Relaxed surfaces of RhCuAl2 (Fm-3m)

Miller indices refer to the conventional cell with roughly a = 6.0 Å. A slab's termination, or an adsorbate's site, needn't be the most stable one. Unless it was free, the lattice is the bulk crystal's, which may come from another functional.

A (110) slab with O added as an adsorbate (Al16Cu8ORh8), relaxed in RPBE with the first 16 atoms held:
33
Lattice="4.274 6.0443 0 -4.274 6.0443 0 0 0 20.751" pbc="T T F"
Cu 0 3.022 5.89
Al -2.137 4.555 5.882
Al 2.137 4.555 5.882
Al -2.137 7.534 5.882
Al 2.137 7.534 5.882
Cu 0 9.067 5.89
Rh 0 0 6.022
Rh 0 6.044 6.022
Al 0 1.522 8.005
Al 0 4.523 8.005
Al 0 7.566 8.005
Al 0 10.567 8.005
Cu -2.137 6.044 8.101
Cu 2.137 6.044 8.101
Rh -2.137 3.022 8.153
Rh 2.137 3.022 8.153
Rh -0.034 6.044 10.068
Rh 4.262 6.044 10.096
Cu 0.006 2.997 10.172
Al 2.122 4.557 10.218
Al 2.122 7.532 10.218
Cu 0.006 9.091 10.172
Al -2.134 4.553 10.273
Al -2.134 7.535 10.273
Rh 2.18 3.087 12.194
Rh 2.18 9.001 12.194
Cu 2.021 6.044 12.288
Al 0.031 4.463 12.436
Al 0.031 7.625 12.436
Al 0.05 1.511 12.482
Cu -1.916 6.044 12.465
Al 0.05 10.578 12.482
O -3.87 6.044 13.405

A (110) slab with O added as an adsorbate (Al16Cu8ORh8), relaxed in RPBE with the first 16 atoms held:
33
Lattice="4.274 6.0443 0 -4.274 6.0443 0 0 0 20.751" pbc="T T F"
Cu 0 3.022 5.89
Al -2.137 4.555 5.882
Al 2.137 4.555 5.882
Al -2.137 7.534 5.882
Al 2.137 7.534 5.882
Cu 0 9.067 5.89
Rh 0 0 6.022
Rh 0 6.044 6.022
Al 0 1.522 8.005
Al 0 4.523 8.005
Al 0 7.566 8.005
Al 0 10.567 8.005
Cu -2.137 6.044 8.101
Cu 2.137 6.044 8.101
Rh -2.137 3.022 8.153
Rh 2.137 3.022 8.153
Rh 0 -0.001 10.046
Rh 0 6.045 10.106
Cu 0 3.041 10.173
Al -2.145 4.556 10.247
Al 2.145 4.556 10.247
Al -2.145 7.533 10.247
Al 2.145 7.533 10.247
Cu 0 9.048 10.173
Rh -2.137 3.022 12.198
Rh 2.137 3.022 12.198
Al 0 1.561 12.435
Cu -2.282 6.044 12.364
Cu 2.282 6.044 12.364
Al 0 10.527 12.435
Al 0 4.506 12.499
Al 0 7.582 12.499
O 0 6.044 13.424
